Relaxed crystal structures

GeAs2Se4 (R-3m), relaxed in vdW-DF-cx:
{"group": "R-3m", "cell": {"a": 3.824, "c": 36.899}, "sites": [["Ge", "3a", 0, 0, 0], ["As", "6c", 0, 0, 0.4256], ["Se", "6c", 0, 0, 0.1312], ["Se", "6c", 0, 0, 0.2885]]}

SnGeSe2 (Pmc21), relaxed in vdW-DF-cx:
{"group": "Pmc2_1", "cell": {"a": 3.999, "b": 4.378, "c": 11.124}, "sites": [["Sn", "2a", 0, 0.1568, 0], ["Ge", "2b", 0.5, 0.3649, 0.2323], ["Se", "2a", 0, 0.2495, 0.7479], ["Se", "2b", 0.5, 0.2759, 0.458]]}

Si2Te (R-3m), relaxed in vdW-DF-cx:
{"group": "R-3m", "cell": {"a": 3.824, "c": 34.72}, "sites": [["Si", "6c", 0, 0, 0.3444], ["Si", "6c", 0, 0, 0.4132], ["Te", "6c", 0, 0, 0.1234]]}

InAsSe (C2/m), relaxed in vdW-DF-cx:
{"group": "C2/m", "cell": {"a": 7.053, "b": 3.91, "c": 11.133, "beta": 83.19}, "sites": [["In", "4i", 0.3868, 0, 0.2477], ["As", "4i", 0.1793, 0, 0.0607], ["Se", "4i", 0.6869, 0, 0.368]]}

SnGeSe2 (R3m), relaxed in vdW-DF-cx:
{"group": "R3m", "cell": {"a": 4.078, "c": 20.245}, "sites": [["Ge", "3a", 0, 0, 0], ["Sn", "3a", 0, 0, 0.4999], ["Se", "3a", 0, 0, 0.7378], ["Se", "3a", 0, 0, 0.2497]]}
